Relaxed structures from a DFT study of atomic F adsorbed on amorphous SiO2 with 4.1 OH per nm²

They can include metastable forms and reference structures, such as a clean host or a free molecule. Learned potentials proposed many of the starting structures, and made any amorphous part.

A slab (FH12O60Si29, net moment 1 μB), relaxed in r2SCAN+rVV10 with the first 34 atoms held:
102
Lattice="12.0481 0 0 -0.1842 12.0409 0 0 0 28" pbc="T T F"
H 6.495 8.504 5
H 1.397 2.37 5.221
H 5.891 4.253 5.189
H 11.44 11.547 5.236
O 0.269 11.591 5.618
O 0.771 2.226 5.933
O 8.161 3.645 6.092
H 10.633 4.226 6.212
Si 6.606 3.958 6.436
Si 6.571 8.685 6.449
Si 0.771 0.764 6.654
O 7.192 10.182 6.744
H 2.94 4.14 6.884
Si 9.444 3.98 7.027
O 5.941 2.668 7.147
O 7.549 7.546 7.092
O 5.076 8.57 7.086
O 2.237 0.405 7.21
O 6.488 5.182 7.481
O 9.145 0.083 7.704
O 11.695 0.874 7.784
O 9.067 5.368 7.81
O 3.884 10.753 7.875
O 9.703 2.679 7.951
Si 7.654 6.183 7.968
Si 7.948 10.878 8
Si 3.326 0.06 8.346
Si 10.2 1.178 8.301
Si 4.285 9.267 8.312
O 8.806 9.659 8.647
O 2.967 8.441 8.835
O 6.863 11.426 9.101
O 5.329 9.28 9.562
O 2.308 11.819 9.685
Si 2.979 4.274 8.336
O 2.866 5.861 8.525
O 4.457 1.175 8.656
Si 5.348 2.526 8.659
O 4.375 3.769 8.972
O 1.804 3.492 9.139
O 7.376 6.399 9.554
Si 2.89 7.03 9.606
O 6.508 2.619 9.793
O 10.323 1.087 9.906
Si 9.192 9.495 10.21
O 11.703 3.24 10.511
O 1.535 6.958 10.468
O 4.25 6.974 10.498
O 10.653 10.085 10.475
Si 1.27 3.257 10.653
O 9.067 7.974 10.693
Si 7.08 11.48 10.712
O 9.001 3.179 10.756
Si 10.409 2.366 10.91
Si 5.033 8.354 10.888
O 7.932 0.855 11.05
Si 7.574 2.428 10.996
Si 7.749 7.076 10.972
Si 1.994 0.245 11.148
O 8.14 10.338 11.102
O 1.928 1.882 11.244
O 0.316 11.771 11.421
O 6.476 7.967 11.484
O 1.614 4.566 11.589
O 11.356 5.81 11.579
Si 0.936 6.055 11.669
O 5.829 11.314 11.729
O 4.001 9.144 11.838
Si 11.323 10.629 11.835
O 8.116 6.109 12.213
O 2.743 11.52 12.232
O 10.664 1.878 12.419
O 7.056 2.772 12.487
O -0.032 9.323 12.479
Si 3.336 10.161 12.904
O 10.244 11.296 12.861
O 1.168 6.959 12.997
Si 5.876 11.283 13.385
Si 10.215 0.76 13.487
Si 0.873 8.479 13.511
O 2.228 9.323 13.737
H 7.973 10.532 13.677
O 8.658 0.995 13.828
Si 8.388 6.544 13.757
O 6.133 0.749 13.943
Si 7.282 1.888 13.855
O 9.772 7.434 13.868
O 7.067 10.299 13.906
O 4.504 10.622 13.911
H 7.054 8.323 14.19
O 7.181 7.387 14.409
O 8.592 5.167 14.613
O 11.164 0.957 14.78
O 0.036 8.335 14.891
H 7.572 3.744 14.989
O 7.196 2.855 15.124
Si 10.518 8.048 15.156
H 9.11 5.303 15.416
H 11.064 0.347 15.513
F 9.871 9.444 15.54
O 10.294 6.978 16.356
H 10.708 7.11 17.21

A slab (FH12O60Si29, net moment 1 μB), relaxed in r2SCAN+rVV10 with the first 34 atoms held:
102
Lattice="12.0481 0 0 -0.1842 12.0409 0 0 0 28" pbc="T T F"
H 6.495 8.504 5
H 1.397 2.37 5.221
H 5.891 4.253 5.189
H 11.44 11.547 5.236
O 0.269 11.591 5.618
O 0.771 2.226 5.933
O 8.161 3.645 6.092
H 10.633 4.226 6.212
Si 6.606 3.958 6.436
Si 6.571 8.685 6.449
Si 0.771 0.764 6.654
O 7.192 10.182 6.744
H 2.94 4.14 6.884
Si 9.444 3.98 7.027
O 5.941 2.668 7.147
O 7.549 7.546 7.092
O 5.076 8.57 7.086
O 2.237 0.405 7.21
O 6.488 5.182 7.481
O 9.145 0.083 7.704
O 11.695 0.874 7.784
O 9.067 5.368 7.81
O 3.884 10.753 7.875
O 9.703 2.679 7.951
Si 7.654 6.183 7.968
Si 7.948 10.878 8
Si 3.326 0.06 8.346
Si 10.2 1.178 8.301
Si 4.285 9.267 8.312
O 8.806 9.659 8.647
O 2.967 8.441 8.835
O 6.863 11.426 9.101
O 5.329 9.28 9.562
O 2.308 11.819 9.685
Si 2.978 4.275 8.336
O 2.865 5.861 8.527
O 4.456 1.175 8.655
Si 5.346 2.526 8.659
O 4.374 3.769 8.972
O 1.802 3.494 9.139
O 7.373 6.4 9.553
Si 2.89 7.032 9.608
O 6.504 2.617 9.794
O 10.319 1.085 9.906
Si 9.193 9.494 10.209
O 11.702 3.236 10.513
O 1.535 6.959 10.47
O 4.25 6.976 10.499
O 10.655 10.084 10.471
O 8.998 3.179 10.75
Si 1.268 3.258 10.653
O 9.067 7.973 10.693
Si 7.081 11.476 10.714
Si 10.404 2.364 10.907
Si 5.032 8.356 10.889
Si 7.572 2.428 10.996
Si 7.747 7.076 10.97
Si 1.994 0.247 11.147
O 7.926 0.854 11.061
O 8.143 10.338 11.101
O 1.929 1.884 11.245
O 0.315 11.775 11.413
O 6.475 7.969 11.483
O 1.608 4.566 11.592
O 11.355 5.807 11.578
Si 0.933 6.058 11.672
O 5.831 11.305 11.732
O 3.999 9.145 11.838
Si 11.328 10.629 11.83
O 8.11 6.102 12.208
O 2.74 11.521 12.232
O 10.649 1.876 12.418
O 7.059 2.78 12.488
O -0.023 9.322 12.467
Si 3.333 10.162 12.905
O 10.255 11.298 12.858
O 1.165 6.96 13.001
Si 5.877 11.282 13.389
Si 10.217 0.747 13.489
Si 0.869 8.482 13.513
Si 8.389 6.544 13.748
O 2.228 9.321 13.74
H 7.976 10.581 13.819
O 6.142 0.751 13.937
O 8.67 1.021 13.853
Si 7.283 1.896 13.856
O 9.789 7.404 13.851
O 7.061 10.3 13.926
O 4.502 10.624 13.91
H 7.076 8.345 14.182
O 7.194 7.406 14.399
O 8.571 5.171 14.621
O 11.165 0.792 14.797
O 0.024 8.343 14.887
H 7.539 3.762 14.983
O 7.187 2.864 15.126
Si 10.507 8.043 15.145
H 11.058 1.509 15.422
H 9.052 5.332 15.443
F 9.819 9.418 15.515
O 10.286 6.97 16.348
H 10.594 7.176 17.232

A slab (FH12O60Si29, net moment 1 μB), relaxed in r2SCAN+rVV10 with the first 34 atoms held:
102
Lattice="12.0481 0 0 -0.1842 12.0409 0 0 0 28" pbc="T T F"
H 6.495 8.504 5
H 1.397 2.37 5.221
H 5.891 4.253 5.189
H 11.44 11.547 5.236
O 0.269 11.591 5.618
O 0.771 2.226 5.933
O 8.161 3.645 6.092
H 10.633 4.226 6.212
Si 6.606 3.958 6.436
Si 6.571 8.685 6.449
Si 0.771 0.764 6.654
O 7.192 10.182 6.744
H 2.94 4.14 6.884
Si 9.444 3.98 7.027
O 5.941 2.668 7.147
O 7.549 7.546 7.092
O 5.076 8.57 7.086
O 2.237 0.405 7.21
O 6.488 5.182 7.481
O 9.145 0.083 7.704
O 11.695 0.874 7.784
O 9.067 5.368 7.81
O 3.884 10.753 7.875
O 9.703 2.679 7.951
Si 7.654 6.183 7.968
Si 7.948 10.878 8
Si 3.326 0.06 8.346
Si 10.2 1.178 8.301
Si 4.285 9.267 8.312
O 8.806 9.659 8.647
O 2.967 8.441 8.835
O 6.863 11.426 9.101
O 5.329 9.28 9.562
O 2.308 11.819 9.685
Si 3.015 4.294 8.331
O 3.012 5.891 8.458
O 4.471 1.165 8.659
Si 5.369 2.514 8.672
O 4.385 3.747 8.986
O 1.808 3.603 9.166
O 7.323 6.42 9.536
Si 2.859 7.02 9.569
O 6.522 2.623 9.822
O 10.348 1.088 9.901
Si 9.205 9.474 10.211
O 1.415 6.789 10.282
O 11.722 3.271 10.544
O 10.697 9.985 10.484
O 4.139 7.027 10.577
Si 1.288 3.303 10.673
O 9.01 7.959 10.712
Si 7.111 11.484 10.707
O 9.039 3.178 10.766
Si 10.445 2.355 10.915
Si 4.962 8.404 10.912
O 7.958 0.858 11.041
Si 7.609 2.432 11.02
Si 7.658 7.092 10.961
Si 2.013 0.28 11.144
O 8.19 10.36 11.097
O 1.947 1.913 11.217
O 0.338 11.779 11.373
O 6.41 8.002 11.488
O 1.66 4.568 11.66
Si 1.18 6.118 11.739
O 5.872 11.298 11.729
O 3.957 9.249 11.847
Si 11.427 10.57 11.802
O 7.946 6.065 12.172
O 11.67 6.167 12.295
O 0.237 9.303 12.344
O 2.772 11.621 12.266
O 10.714 1.827 12.405
O 7.164 2.756 12.542
O 1.934 7.156 12.741
O 10.355 11.201 12.856
Si 3.378 10.279 12.957
Si 1.175 8.469 13.37
Si 5.968 11.264 13.383
Si 10.343 0.674 13.483
H 8.048 10.462 13.628
Si 8.2 6.479 13.734
O 8.782 0.917 13.828
Si 11.169 6.68 13.768
O 9.67 7.22 13.772
O 6.256 0.716 13.941
Si 7.424 1.83 13.886
O 2.288 9.499 13.884
O 7.14 10.243 13.87
O 4.585 10.665 13.935
H 7.015 8.362 14.161
O 7.073 7.414 14.365
O 0.113 7.788 14.411
O 8.308 5.137 14.645
O 11.248 5.219 14.563
O 11.312 0.76 14.755
H 9.204 4.794 14.756
H 11.781 1.588 14.939
H 0.176 3.925 14.91
F 0.657 3.114 14.973
H 7.467 3.685 15.102
O 7.36 2.725 15.204
